Relaxed crystal structures

Ta3W (Fm-3m), relaxed in revTPSS:
{"group": "Fm-3m", "cell": {"a": 6.482}, "sites": [["Ta", "4a", 0, 0, 0], ["Ta", "8c", 0.25, 0.25, 0.25], ["W", "4b", 0.5, 0.5, 0.5]]}

Ta54C (P4/mmm), no spin, relaxed in r2SCAN:
{"group": "P4/mmm", "cell": {"a": 9.897, "c": 10.035}, "sites": [["C", "1a", 0, 0, 0], ["Ta", "2g", 0, 0, 0.2047], ["Ta", "1b", 0, 0, 0.5], ["Ta", "8s", 0.3345, 0, 0.1672], ["Ta", "4m", 0.3361, 0, 0.5], ["Ta", "8r", 0.3338, 0.3338, 0.165], ["Ta", "4k", 0.3352, 0.3352, 0.5], ["Ta", "4j", 0.1586, 0.1586, 0], ["Ta", "8r", 0.1724, 0.1724, 0.3377], ["Ta", "4n", 0.1671, 0.5, 0], ["Ta", "8t", 0.1663, 0.5, 0.3326], ["Ta", "1c", 0.5, 0.5, 0], ["Ta", "2h", 0.5, 0.5, 0.3315]]}

MgTa48W16 (R3m), no spin, relaxed in r2SCAN:
{"group": "R3m", "cell": {"a": 9.245, "c": 46.06}, "sites": [["Mg", "3a", 0, 0, 0.025], ["Ta", "3a", 0, 0, 0.0766], ["Ta", "3a", 0, 0, 0.1309], ["Ta", "3a", 0, 0, 0.1888], ["W", "3a", 0, 0, 0.2504], ["Ta", "3a", 0, 0, 0.3126], ["Ta", "3a", 0, 0, 0.3754], ["Ta", "3a", 0, 0, 0.438], ["W", "3a", 0, 0, 0.5001], ["Ta", "3a", 0, 0, 0.5624], ["Ta", "3a", 0, 0, 0.6251], ["Ta", "3a", 0, 0, 0.6878], ["W", "3a", 0, 0, 0.7505], ["Ta", "3a", 0, 0, 0.8112], ["Ta", "3a", 0, 0, 0.8698], ["Ta", "3a", 0, 0, 0.9241], ["W", "3a", 0, 0, 0.9751], ["W", "9b", 0.499, 0.501, 0.0003], ["Ta", "9b", 0.5004, 0.4996, 0.0631], ["Ta", "9b", 0.4991, 0.5009, 0.1255], ["Ta", "9b", 0.498, 0.502, 0.1873], ["W", "9b", 0.4955, 0.5045, 0.249], ["Ta", "9b", 0.4956, 0.5044, 0.3132], ["Ta", "9b", 0.4976, 0.5024, 0.3766], ["Ta", "9b", 0.4983, 0.5017, 0.4388], ["W", "9b", 0.4996, 0.5004, 0.5003], ["Ta", "9b", 0.5022, 0.4978, 0.5618], ["Ta", "9b", 0.4999, 0.5001, 0.624], ["Ta", "9b", 0.5051, 0.4949, 0.6878], ["W", "9b", 0.5028, 0.4972, 0.7513], ["Ta", "9b", 0.5023, 0.4977, 0.8131], ["Ta", "9b", 0.5009, 0.4991, 0.8749], ["Ta", "9b", 0.5004, 0.4996, 0.9373]]}
